Relaxed structures from a DFT study of the Ir vacancy at the 1/2⟨110⟩ 60° dislocation in Ir (Fm-3m)

They can include metastable forms and reference structures, such as a clean host or a free molecule. Learned potentials proposed many of the starting structures, and made any amorphous part.

The defect in the dipole's cell (Ir629), relaxed in PBEsol with the first 420 atoms held:
629
Lattice="41.2196 0 -0.6772 1.2199 26.5685 0.7014 0 0 8.1259" pbc="T T T"
Ir 24.336 1.26 -0.314
Ir 35.643 3.057 -0.193
Ir 30.854 3.17 -0.224
Ir 26.027 3.374 -0.24
Ir 32.51 5.323 -0.163
Ir 27.737 5.492 -0.171
Ir 22.82 5.698 -0.175
Ir 40.429 3.069 -0.131
Ir 37.247 5.254 -0.142
Ir 34.148 7.5 -0.118
Ir 38.822 7.468 -0.115
Ir 29.502 7.641 -0.119
Ir 24.94 7.872 -0.109
Ir 20.484 8.04 -0.073
Ir 26.536 10.019 -0.053
Ir 16.011 7.983 0.024
Ir 21.998 10.23 -0.01
Ir 23.564 12.403 0.025
Ir 17.475 10.246 0.074
Ir 19.005 12.484 0.07
Ir 15.953 14.682 0.139
Ir 20.551 14.695 0.09
Ir 22.118 16.889 0.12
Ir 12.946 10.178 0.213
Ir 14.444 12.432 0.158
Ir 11.351 14.57 0.23
Ir 23.715 19.074 0.159
Ir 11.497 7.925 0.259
Ir 9.859 12.287 0.304
Ir 23.893 25.694 0.313
Ir 8.376 9.992 0.387
Ir 5.27 12.09 0.448
Ir 6.76 14.384 0.36
Ir 2.274 7.549 0.544
Ir 6.922 7.704 0.468
Ir 3.773 9.811 0.503
Ir 2.463 0.949 0.604
Ir 3.997 3.19 0.607
Ir 0.762 5.301 0.563
Ir 5.506 5.436 0.586
Ir 7.292 1.122 0.678
Ir 8.803 3.365 0.669
Ir 10.305 5.602 0.677
Ir 12.145 1.304 0.775
Ir 17.028 1.386 0.948
Ir 13.699 3.519 0.879
Ir 21.9 1.357 1.022
Ir 18.641 3.585 1.041
Ir 26.766 1.15 1.052
Ir 33.252 3.097 1.143
Ir 28.447 3.265 1.122
Ir 23.597 3.489 1.104
Ir 15.245 5.711 1.092
Ir 38.034 3.048 1.187
Ir 34.88 5.274 1.2
Ir 39.614 5.263 1.228
Ir 30.131 5.398 1.186
Ir 25.317 5.599 1.183
Ir 20.22 5.746 1.175
Ir 36.484 7.469 1.239
Ir 41.159 7.496 1.235
Ir 31.819 7.558 1.235
Ir 27.206 7.746 1.238
Ir 18.258 8.008 1.315
Ir 22.705 7.995 1.259
Ir 24.265 10.141 1.319
Ir 19.733 10.259 1.379
Ir 25.842 12.299 1.363
Ir 21.284 12.469 1.398
Ir 22.851 14.649 1.43
Ir 5.482 23.209 1.39
Ir 6.988 25.452 1.382
Ir 13.752 7.978 1.495
Ir 15.216 10.219 1.49
Ir 16.726 12.467 1.462
Ir 13.652 14.636 1.533
Ir 18.251 14.704 1.465
Ir 15.171 16.891 1.512
Ir 19.802 16.921 1.481
Ir 12.038 19.034 1.535
Ir 16.707 19.131 1.51
Ir 21.382 19.122 1.511
Ir 8.789 21.141 1.481
Ir 13.537 21.285 1.504
Ir 18.272 21.353 1.531
Ir 10.291 23.387 1.456
Ir 15.081 23.522 1.514
Ir 11.82 25.629 1.454
Ir 12.154 12.372 1.579
Ir 9.054 14.484 1.645
Ir 10.546 16.768 1.584
Ir 7.398 18.868 1.626
Ir 23.007 21.306 1.554
Ir 24.653 23.467 1.613
Ir 19.867 23.557 1.579
Ir 16.652 25.742 1.564
Ir 21.483 25.749 1.647
Ir 9.222 7.81 1.74
Ir 10.664 10.097 1.656
Ir 7.565 12.187 1.735
Ir 5.95 16.577 1.71
Ir 26.309 25.604 1.682
Ir 6.079 9.893 1.807
Ir 4.466 14.286 1.794
Ir 0.049 0.886 1.904
Ir 1.602 3.119 1.934
Ir 3.131 5.362 1.928
Ir 4.603 7.618 1.871
Ir 1.461 9.747 1.895
Ir 2.972 12.011 1.86
Ir 4.875 1.031 1.997
Ir 6.399 3.274 1.99
Ir 7.892 5.521 1.958
Ir 9.719 1.218 2.072
Ir 11.224 3.461 2.081
Ir 14.583 1.353 2.225
Ir 19.468 1.397 2.347
Ir 16.165 3.555 2.34
Ir 12.782 5.647 2.277
Ir 24.336 1.26 2.395
Ir 21.138 3.581 2.435
Ir 35.643 3.057 2.515
Ir 30.854 3.17 2.485
Ir 26.027 3.374 2.469
Ir 32.51 5.323 2.546
Ir 27.737 5.492 2.538
Ir 17.706 5.741 2.507
Ir 22.82 5.698 2.534
Ir 40.429 3.069 2.577
Ir 37.247 5.254 2.567
Ir 34.148 7.5 2.59
Ir 38.822 7.468 2.594
Ir 29.502 7.641 2.589
Ir 24.94 7.872 2.6
Ir 20.484 8.04 2.636
Ir 16.011 7.983 2.732
Ir 26.536 10.019 2.656
Ir 21.998 10.23 2.698
Ir 23.564 12.403 2.733
Ir 4.559 25.355 2.693
Ir 17.475 10.246 2.783
Ir 19.005 12.484 2.778
Ir 15.953 14.682 2.848
Ir 20.551 14.695 2.799
Ir 17.486 16.921 2.847
Ir 22.118 16.889 2.828
Ir 6.395 21.055 2.807
Ir 11.166 21.22 2.848
Ir 7.888 23.301 2.78
Ir 12.688 23.464 2.837
Ir 9.407 25.544 2.772
Ir 12.946 10.178 2.922
Ir 14.444 12.432 2.867
Ir 11.351 14.57 2.938
Ir 12.857 16.839 2.896
Ir 9.711 18.96 2.923
Ir 14.371 19.093 2.871
Ir 19.045 19.142 2.863
Ir 23.715 19.074 2.867
Ir 15.905 21.333 2.87
Ir 20.639 21.343 2.898
Ir 17.475 23.554 2.904
Ir 14.233 25.7 2.857
Ir 11.497 7.925 2.968
Ir 9.859 12.287 3.013
Ir 8.244 16.68 2.993
Ir 22.258 23.529 2.953
Ir 23.893 25.694 3.022
Ir 19.07 25.762 2.969
Ir 8.376 9.992 3.096
Ir 6.76 14.384 3.069
Ir 5.106 18.754 3.079
Ir 6.922 7.704 3.177
Ir 3.773 9.811 3.212
Ir 5.27 12.09 3.156
Ir 2.463 0.949 3.312
Ir 3.997 3.19 3.316
Ir 0.762 5.301 3.272
Ir 5.506 5.436 3.295
Ir 2.274 7.549 3.253
Ir 7.292 1.122 3.386
Ir 8.803 3.365 3.377
Ir 10.305 5.602 3.386
Ir 12.145 1.304 3.484
Ir 13.699 3.519 3.587
Ir 17.028 1.386 3.657
Ir 21.9 1.357 3.731
Ir 18.641 3.585 3.749
Ir 26.766 1.15 3.761
Ir 28.447 3.265 3.831
Ir 23.597 3.489 3.813
Ir 15.245 5.711 3.801
Ir 38.034 3.048 3.895
Ir 33.252 3.097 3.852
Ir 34.88 5.274 3.908
Ir 39.614 5.263 3.937
Ir 30.131 5.398 3.894
Ir 25.317 5.599 3.892
Ir 20.22 5.746 3.883
Ir 36.484 7.469 3.947
Ir 41.159 7.496 3.944
Ir 31.819 7.558 3.943
Ir 27.206 7.746 3.947
Ir 18.258 8.008 4.023
Ir 22.705 7.995 3.968
Ir 24.265 10.141 4.028
Ir 19.733 10.259 4.088
Ir 25.842 12.299 4.071
Ir 21.284 12.469 4.106
Ir 22.851 14.649 4.139
Ir 5.482 23.209 4.098
Ir 6.988 25.452 4.091
Ir 13.752 7.978 4.203
Ir 15.216 10.219 4.199
Ir 16.726 12.467 4.17
Ir 13.652 14.636 4.241
Ir 18.251 14.704 4.174
Ir 15.171 16.891 4.221
Ir 19.802 16.921 4.19
Ir 12.038 19.034 4.244
Ir 16.707 19.132 4.218
Ir 21.382 19.122 4.219
Ir 8.789 21.141 4.19
Ir 13.537 21.285 4.213
Ir 18.272 21.353 4.239
Ir 10.291 23.387 4.164
Ir 15.081 23.522 4.222
Ir 11.82 25.629 4.163
Ir 12.154 12.372 4.288
Ir 10.546 16.768 4.292
Ir 7.398 18.868 4.335
Ir 23.007 21.306 4.263
Ir 24.653 23.467 4.322
Ir 19.867 23.557 4.287
Ir 16.652 25.742 4.273
Ir 9.222 7.81 4.449
Ir 10.664 10.097 4.365
Ir 7.565 12.187 4.444
Ir 9.054 14.484 4.353
Ir 5.95 16.577 4.419
Ir 26.309 25.604 4.39
Ir 21.483 25.749 4.355
Ir 6.079 9.893 4.516
Ir 4.466 14.286 4.503
Ir 0.049 0.886 4.613
Ir 1.602 3.119 4.642
Ir 3.131 5.362 4.637
Ir 4.603 7.618 4.579
Ir 1.461 9.747 4.604
Ir 2.972 12.011 4.569
Ir 4.875 1.031 4.705
Ir 6.399 3.274 4.699
Ir 7.892 5.521 4.667
Ir 9.719 1.218 4.78
Ir 11.224 3.461 4.79
Ir 14.583 1.353 4.933
Ir 16.165 3.555 5.048
Ir 12.782 5.647 4.985
Ir 24.336 1.26 5.103
Ir 19.468 1.397 5.056
Ir 21.138 3.581 5.144
Ir 35.643 3.057 5.224
Ir 30.854 3.17 5.194
Ir 26.027 3.374 5.178
Ir 27.737 5.492 5.246
Ir 17.706 5.741 5.216
Ir 22.82 5.698 5.243
Ir 40.429 3.069 5.286
Ir 32.51 5.323 5.254
Ir 37.247 5.254 5.275
Ir 34.148 7.5 5.299
Ir 38.822 7.468 5.302
Ir 29.502 7.641 5.298
Ir 24.94 7.872 5.308
Ir 20.484 8.04 5.344
Ir 16.011 7.983 5.441
Ir 26.536 10.019 5.365
Ir 21.998 10.23 5.407
Ir 23.564 12.403 5.442
Ir 4.559 25.355 5.402
Ir 17.475 10.246 5.492
Ir 19.005 12.484 5.487
Ir 20.551 14.695 5.508
Ir 22.118 16.889 5.537
Ir 6.395 21.055 5.516
Ir 7.888 23.301 5.489
Ir 12.688 23.464 5.546
Ir 9.407 25.544 5.481
Ir 12.946 10.178 5.63
Ir 14.444 12.432 5.576
Ir 11.351 14.57 5.647
Ir 15.953 14.682 5.556
Ir 12.857 16.839 5.605
Ir 17.486 16.921 5.556
Ir 9.711 18.96 5.631
Ir 14.371 19.093 5.58
Ir 19.045 19.142 5.572
Ir 23.715 19.074 5.576
Ir 11.166 21.22 5.557
Ir 15.905 21.333 5.579
Ir 20.639 21.343 5.607
Ir 17.475 23.554 5.613
Ir 14.233 25.7 5.565
Ir 11.497 7.925 5.676
Ir 9.859 12.287 5.722
Ir 8.244 16.68 5.702
Ir 22.258 23.529 5.662
Ir 23.893 25.694 5.73
Ir 19.07 25.762 5.678
Ir 8.376 9.992 5.804
Ir 6.76 14.384 5.778
Ir 5.106 18.754 5.788
Ir 6.922 7.704 5.885
Ir 3.773 9.811 5.921
Ir 5.27 12.09 5.865
Ir 2.463 0.949 6.021
Ir 3.997 3.19 6.024
Ir 0.762 5.301 5.981
Ir 5.506 5.436 6.003
Ir 2.274 7.549 5.961
Ir 7.292 1.122 6.095
Ir 8.803 3.365 6.086
Ir 10.305 5.602 6.094
Ir 12.145 1.304 6.192
Ir 13.699 3.519 6.296
Ir 17.028 1.386 6.366
Ir 21.9 1.357 6.439
Ir 26.766 1.15 6.47
Ir 28.447 3.265 6.539
Ir 23.597 3.489 6.521
Ir 18.641 3.585 6.458
Ir 15.245 5.711 6.509
Ir 38.034 3.048 6.604
Ir 33.252 3.097 6.561
Ir 34.88 5.274 6.617
Ir 39.614 5.263 6.645
Ir 30.131 5.398 6.603
Ir 25.317 5.599 6.6
Ir 20.22 5.746 6.592
Ir 36.484 7.469 6.656
Ir 41.159 7.496 6.652
Ir 31.819 7.558 6.652
Ir 27.206 7.746 6.655
Ir 18.258 8.008 6.732
Ir 22.705 7.995 6.677
Ir 24.265 10.141 6.737
Ir 19.733 10.259 6.796
Ir 25.842 12.299 6.78
Ir 21.284 12.469 6.815
Ir 22.851 14.649 6.848
Ir 5.482 23.209 6.807
Ir 6.988 25.452 6.799
Ir 13.752 7.978 6.912
Ir 15.216 10.219 6.908
Ir 16.726 12.467 6.879
Ir 18.251 14.704 6.882
Ir 15.171 16.891 6.929
Ir 19.802 16.921 6.899
Ir 16.707 19.132 6.927
Ir 21.382 19.122 6.928
Ir 8.789 21.141 6.899
Ir 13.537 21.285 6.922
Ir 18.272 21.353 6.948
Ir 10.291 23.387 6.873
Ir 15.081 23.522 6.931
Ir 11.82 25.629 6.871
Ir 12.154 12.372 6.997
Ir 13.652 14.636 6.95
Ir 10.546 16.768 7.001
Ir 7.398 18.868 7.043
Ir 12.038 19.034 6.952
Ir 23.007 21.306 6.971
Ir 24.653 23.467 7.03
Ir 19.867 23.557 6.996
Ir 16.652 25.742 6.982
Ir 10.664 10.097 7.074
Ir 9.054 14.484 7.062
Ir 5.95 16.577 7.128
Ir 26.309 25.604 7.099
Ir 21.483 25.749 7.064
Ir 9.222 7.81 7.158
Ir 6.079 9.893 7.224
Ir 7.565 12.187 7.153
Ir 4.466 14.286 7.211
Ir 0.049 0.886 7.322
Ir 3.131 5.362 7.346
Ir 4.603 7.618 7.288
Ir 1.461 9.747 7.313
Ir 2.972 12.011 7.277
Ir 4.875 1.031 7.414
Ir 1.602 3.119 7.351
Ir 6.399 3.274 7.407
Ir 7.892 5.521 7.376
Ir 9.719 1.218 7.489
Ir 11.224 3.461 7.498
Ir 14.583 1.353 7.642
Ir 12.782 5.647 7.694
Ir 19.468 1.397 7.765
Ir 16.165 3.555 7.757
Ir 21.138 3.581 7.852
Ir 17.706 5.741 7.925
Ir 4.559 25.355 8.11
Ir 6.395 21.055 8.225
Ir 7.888 23.301 8.198
Ir 9.407 25.544 8.19
Ir 12.857 16.839 8.313
Ir 17.486 16.921 8.265
Ir 9.711 18.96 8.34
Ir 14.371 19.093 8.289
Ir 19.045 19.142 8.28
Ir 11.166 21.22 8.266
Ir 15.905 21.333 8.287
Ir 20.639 21.343 8.316
Ir 12.688 23.464 8.254
Ir 17.475 23.554 8.321
Ir 14.233 25.7 8.274
Ir 8.244 16.68 8.411
Ir 22.258 23.529 8.371
Ir 19.07 25.762 8.387
Ir 5.106 18.754 8.497
Ir 34.021 0.869 -0.26
Ir 29.192 1.038 -0.291
Ir 38.84 0.847 -0.19
Ir 35.734 9.693 -0.086
Ir 40.365 9.705 -0.112
Ir 31.113 9.81 -0.072
Ir 37.291 11.9 -0.065
Ir 38.817 14.141 -0.053
Ir 40.325 16.384 -0.079
Ir 41.786 18.629 -0.054
Ir 32.692 11.98 -0.035
Ir 28.121 12.188 -0.006
Ir 34.265 14.154 0.002
Ir 29.713 14.358 0.036
Ir 35.809 16.371 0.04
Ir 25.148 14.572 0.064
Ir 31.309 16.526 0.087
Ir 26.736 16.744 0.108
Ir 37.183 18.638 0.159
Ir 33.008 18.672 0.194
Ir 28.361 18.904 0.158
Ir 30.181 21.048 0.214
Ir 25.385 21.239 0.206
Ir 35.088 20.723 0.256
Ir 40.236 20.883 0.271
Ir 36.796 22.981 0.342
Ir 31.907 23.153 0.29
Ir 27.058 23.378 0.269
Ir 28.734 25.496 0.338
Ir 3.657 16.48 0.443
Ir 38.454 25.202 0.429
Ir 33.602 25.267 0.373
Ir 2.168 14.214 0.513
Ir 41.78 23.071 0.471
Ir 0.669 11.956 0.551
Ir 36.428 0.843 1.121
Ir 31.613 0.936 1.077
Ir 33.42 9.736 1.275
Ir 38.051 9.681 1.258
Ir 28.819 9.908 1.289
Ir 34.99 11.927 1.307
Ir 39.589 11.917 1.263
Ir 30.406 12.087 1.335
Ir 36.54 14.127 1.33
Ir 41.099 14.165 1.251
Ir 38.048 16.388 1.33
Ir 3.971 20.984 1.347
Ir 2.131 25.278 1.273
Ir 31.99 14.243 1.374
Ir 27.434 14.472 1.406
Ir 33.579 16.402 1.409
Ir 39.506 18.634 1.399
Ir 29.031 16.64 1.451
Ir 24.431 16.83 1.468
Ir 30.668 18.792 1.502
Ir 26.047 19.001 1.512
Ir 32.652 20.918 1.578
Ir 37.771 20.855 1.591
Ir 27.777 21.152 1.565
Ir 29.476 23.274 1.632
Ir 34.357 23.016 1.673
Ir 39.319 23.036 1.742
Ir 36.022 25.21 1.747
Ir 31.166 25.382 1.706
Ir 1.375 16.413 1.883
Ir 2.829 18.654 1.852
Ir 40.911 25.24 1.85
Ir 34.021 0.87 2.45
Ir 29.193 1.038 2.417
Ir 1.484 20.937 2.435
Ir 38.847 0.852 2.519
Ir 35.734 9.693 2.622
Ir 40.366 9.705 2.598
Ir 31.113 9.811 2.635
Ir 37.291 11.9 2.64
Ir 38.816 14.144 2.647
Ir 40.322 16.387 2.625
Ir 41.787 18.627 2.647
Ir 32.691 11.979 2.677
Ir 28.12 12.186 2.701
Ir 34.264 14.155 2.706
Ir 29.714 14.359 2.745
Ir 35.797 16.386 2.707
Ir 3.049 23.116 2.67
Ir 25.147 14.573 2.773
Ir 31.309 16.523 2.785
Ir 26.736 16.744 2.817
Ir 32.967 18.645 2.813
Ir 37.19 18.619 2.755
Ir 28.362 18.904 2.862
Ir 35.26 20.802 2.909
Ir 30.182 21.048 2.92
Ir 25.385 21.239 2.915
Ir 40.243 20.884 2.983
Ir 36.827 23.008 3.043
Ir 31.906 23.151 2.996
Ir 27.06 23.378 2.979
Ir 28.735 25.496 3.049
Ir 38.462 25.209 3.134
Ir 33.6 25.268 3.082
Ir 2.169 14.214 3.223
Ir 3.659 16.48 3.153
Ir 41.782 23.074 3.18
Ir 0.669 11.956 3.261
Ir 36.43 0.843 3.83
Ir 31.613 0.933 3.787
Ir 33.42 9.736 3.983
Ir 38.05 9.686 3.969
Ir 28.818 9.906 3.998
Ir 34.99 11.919 4.014
Ir 39.587 11.922 3.971
Ir 30.4 12.074 4.044
Ir 36.542 14.134 4.027
Ir 41.098 14.167 3.958
Ir 38.061 16.375 4.034
Ir 2.131 25.278 3.982
Ir 31.987 14.24 4.081
Ir 27.435 14.47 4.114
Ir 33.564 16.401 4.111
Ir 39.506 18.619 4.071
Ir 3.966 20.983 4.057
Ir 29.027 16.635 4.158
Ir 24.433 16.83 4.178
Ir 35.082 18.541 4.218
Ir 30.666 18.785 4.188
Ir 26.056 19.001 4.224
Ir 32.626 20.928 4.281
Ir 37.756 20.855 4.294
Ir 27.768 21.149 4.275
Ir 29.473 23.27 4.341
Ir 34.352 23.02 4.372
Ir 39.313 23.038 4.449
Ir 31.163 25.382 4.416
Ir 36.029 25.21 4.456
Ir 1.374 16.415 4.59
Ir 2.824 18.654 4.563
Ir 40.908 25.238 4.558
Ir 29.193 1.037 5.127
Ir 1.462 20.931 5.14
Ir 34.02 0.868 5.158
Ir 38.848 0.853 5.228
Ir 35.735 9.694 5.331
Ir 40.365 9.708 5.306
Ir 31.113 9.809 5.344
Ir 37.285 11.924 5.348
Ir 40.324 16.386 5.333
Ir 32.691 11.982 5.384
Ir 28.118 12.184 5.41
Ir 38.818 14.147 5.358
Ir 34.267 14.152 5.418
Ir 35.827 16.334 5.438
Ir 41.75 18.631 5.372
Ir 3.04 23.112 5.377
Ir 29.713 14.355 5.455
Ir 25.149 14.573 5.481
Ir 31.297 16.515 5.501
Ir 26.739 16.746 5.525
Ir 37.304 18.573 5.499
Ir 32.872 18.648 5.556
Ir 28.403 18.907 5.575
Ir 30.19 21.044 5.629
Ir 25.385 21.239 5.624
Ir 35.247 20.848 5.653
Ir 40.222 20.88 5.691
Ir 31.901 23.151 5.705
Ir 27.058 23.378 5.687
Ir 36.839 23.009 5.762
Ir 33.608 25.25 5.792
Ir 38.464 25.212 5.846
Ir 28.734 25.496 5.756
Ir 2.168 14.214 5.931
Ir 3.656 16.48 5.861
Ir 41.778 23.068 5.89
Ir 0.668 11.956 5.969
Ir 36.43 0.843 6.538
Ir 31.613 0.935 6.495
Ir 33.42 9.736 6.693
Ir 38.049 9.687 6.674
Ir 28.818 9.906 6.707
Ir 34.99 11.919 6.725
Ir 39.587 11.921 6.679
Ir 30.4 12.073 6.75
Ir 41.097 14.167 6.669
Ir 2.129 25.276 6.691
Ir 36.543 14.123 6.751
Ir 31.987 14.24 6.794
Ir 27.434 14.471 6.823
Ir 33.562 16.399 6.84
Ir 38.071 16.365 6.753
Ir 35.096 18.512 6.836
Ir 39.503 18.634 6.849
Ir 3.973 20.984 6.765
Ir 29.027 16.637 6.871
Ir 24.433 16.83 6.885
Ir 26.055 19.001 6.928
Ir 30.675 18.795 6.955
Ir 37.759 20.846 6.998
Ir 32.64 20.929 6.982
Ir 27.777 21.151 6.981
Ir 29.477 23.272 7.049
Ir 34.369 23.012 7.094
Ir 31.165 25.381 7.123
Ir 39.304 23.034 7.158
Ir 36.027 25.208 7.166
Ir 1.373 16.416 7.297
Ir 2.823 18.656 7.265
Ir 40.906 25.237 7.267
Ir 1.485 20.937 7.851
Ir 3.048 23.116 8.086
